Relaxed surfaces of Zr2SnN (P63/mmc)

Miller indices refer to the conventional cell with roughly a = 3.3 Å, c = 14.5 Å. A slab's termination, or an adsorbate's site, needn't be the most stable one. Unless it was free, the lattice is the bulk crystal's, which may come from another functional.

A (10-10) slab (6 N, 6 Sn and 12 Zr atoms), relaxed in RPBE with the first 8 atoms held:
24
Lattice="3.3324 0 0 0 14.7784 0 0 0 24.6199" pbc="T T F"
Zr 1.666 1.258 11.348
Zr 1.666 6.131 11.348
Sn 1.666 11.084 11.348
N 0 0 12.31
N 0 7.389 12.31
Sn 1.666 3.695 13.272
Zr 1.666 8.647 13.272
Zr 1.666 13.52 13.272
Sn 1.666 3.695 7.453
Zr 0 1.25 8.621
Zr 0 6.139 8.621
N 1.666 7.448 9.366
N 1.666 14.72 9.366
Sn 0 3.695 10.324
Zr 0 8.589 10.405
Zr 0 13.579 10.405
Zr 0 1.199 14.215
Zr 0 6.19 14.215
Sn 0 11.084 14.296
N 1.666 0.058 15.254
N 1.666 7.331 15.254
Zr 0 8.639 15.999
Zr 0 13.529 15.999
Sn 1.666 11.084 17.167

A (10-10) slab with O added as an adsorbate (12 N, 1 O, 12 Sn and 24 Zr atoms), relaxed in RPBE with the first 32 atoms held:
49
Lattice="6.6649 0 0 0 14.7784 0 0 0 24.6199" pbc="T T F"
Sn 1.666 3.695 6.203
Sn 4.999 3.695 6.203
Zr 0 1.25 7.371
Zr 3.332 1.25 7.371
Zr 0 6.139 7.371
Zr 3.332 6.139 7.371
N 1.666 7.448 8.116
N 4.999 7.448 8.116
N 1.666 14.72 8.116
N 4.999 14.72 8.116
Sn 0 3.695 9.074
Sn 3.332 3.695 9.074
Zr 0 8.589 9.155
Zr 3.332 8.589 9.155
Zr 0 13.579 9.155
Zr 3.332 13.579 9.155
Zr 1.666 1.258 10.098
Zr 4.999 1.258 10.098
Zr 1.666 6.131 10.098
Zr 4.999 6.131 10.098
Sn 1.666 11.084 10.098
Sn 4.999 11.084 10.098
N 0 0 11.06
N 3.332 0 11.06
N 0 7.389 11.06
N 3.332 7.389 11.06
Sn 1.666 3.695 12.022
Sn 4.999 3.695 12.022
Zr 1.666 8.647 12.022
Zr 4.999 8.647 12.022
Zr 1.666 13.52 12.022
Zr 4.999 13.52 12.022
Zr 0.002 1.222 12.94
Zr 3.331 1.222 12.94
Zr 3.352 6.178 12.918
Zr 6.647 6.179 12.918
Sn 3.348 11.032 13.1
Sn 6.651 11.032 13.099
N 1.667 7.251 13.765
N 1.666 0.093 13.982
N 4.998 0.103 13.977
N 4.999 7.337 13.999
Zr 3.338 13.574 14.713
Zr 6.658 13.572 14.712
Zr 0.158 8.485 15.004
Zr 3.178 8.484 15.003
Sn 4.996 11.074 15.925
Sn 1.667 11.241 15.904
O 1.666 7.989 16.248

A (10-10) slab with O added as an adsorbate (12 N, 1 O, 12 Sn and 24 Zr atoms), relaxed in RPBE with the first 32 atoms held:
49
Lattice="6.6649 0 0 0 14.7784 0 0 0 24.6199" pbc="T T F"
Sn 1.666 3.695 6.203
Sn 4.999 3.695 6.203
Zr 0 1.25 7.371
Zr 3.332 1.25 7.371
Zr 0 6.139 7.371
Zr 3.332 6.139 7.371
N 1.666 7.448 8.116
N 4.999 7.448 8.116
N 1.666 14.72 8.116
N 4.999 14.72 8.116
Sn 0 3.695 9.074
Sn 3.332 3.695 9.074
Zr 0 8.589 9.155
Zr 3.332 8.589 9.155
Zr 0 13.579 9.155
Zr 3.332 13.579 9.155
Zr 1.666 1.258 10.098
Zr 4.999 1.258 10.098
Zr 1.666 6.131 10.098
Zr 4.999 6.131 10.098
Sn 1.666 11.084 10.098
Sn 4.999 11.084 10.098
N 0 0 11.06
N 3.332 0 11.06
N 0 7.389 11.06
N 3.332 7.389 11.06
Sn 1.666 3.695 12.022
Sn 4.999 3.695 12.022
Zr 1.666 8.647 12.022
Zr 4.999 8.647 12.022
Zr 1.666 13.52 12.022
Zr 4.999 13.52 12.022
Zr 0 1.211 12.946
Zr 3.333 1.211 12.946
Zr 3.347 6.185 12.94
Zr 6.65 6.185 12.94
Sn 0.01 11.067 13.098
Sn 3.322 11.067 13.098
N 1.666 7.285 13.925
N 1.666 0.064 13.967
N 4.999 0.087 13.987
N 4.999 7.346 14
Zr 0 13.536 14.727
Zr 3.333 13.536 14.727
Zr 0.092 8.622 14.807
Zr 3.24 8.622 14.807
Sn 4.999 11.164 15.983
O 1.666 9.167 16.05
Sn 1.666 11.516 16.627

A (10-10) slab with O added as an adsorbate (12 N, 1 O, 12 Sn and 24 Zr atoms), relaxed in RPBE with the first 32 atoms held:
49
Lattice="6.6649 0 0 0 14.7784 0 0 0 24.6199" pbc="T T F"
Sn 1.666 3.695 6.203
Sn 4.999 3.695 6.203
Zr 0 1.25 7.371
Zr 3.332 1.25 7.371
Zr 0 6.139 7.371
Zr 3.332 6.139 7.371
N 1.666 7.448 8.116
N 4.999 7.448 8.116
N 1.666 14.72 8.116
N 4.999 14.72 8.116
Sn 0 3.695 9.074
Sn 3.332 3.695 9.074
Zr 0 8.589 9.155
Zr 3.332 8.589 9.155
Zr 0 13.579 9.155
Zr 3.332 13.579 9.155
Zr 1.666 1.258 10.098
Zr 4.999 1.258 10.098
Zr 1.666 6.131 10.098
Zr 4.999 6.131 10.098
Sn 1.666 11.084 10.098
Sn 4.999 11.084 10.098
N 0 0 11.06
N 3.332 0 11.06
N 0 7.389 11.06
N 3.332 7.389 11.06
Sn 1.666 3.695 12.022
Sn 4.999 3.695 12.022
Zr 1.666 8.647 12.022
Zr 4.999 8.647 12.022
Zr 1.666 13.52 12.022
Zr 4.999 13.52 12.022
Zr 3.332 6.21 12.95
Zr 6.664 6.158 12.929
Zr 0 1.21 12.957
Zr 3.332 1.2 12.953
Sn 0 11.065 13.008
Sn 3.332 11.021 13.117
N 1.648 7.343 13.934
N 5.014 7.345 13.935
N 1.663 0.071 13.991
N 5.002 0.071 13.991
Zr 0 8.624 14.691
Zr 0 13.529 14.718
Zr 3.332 13.537 14.735
Zr 3.332 8.329 15.285
Sn 1.709 11.1 15.901
Sn 4.956 11.099 15.9
O 3.333 7.303 16.739
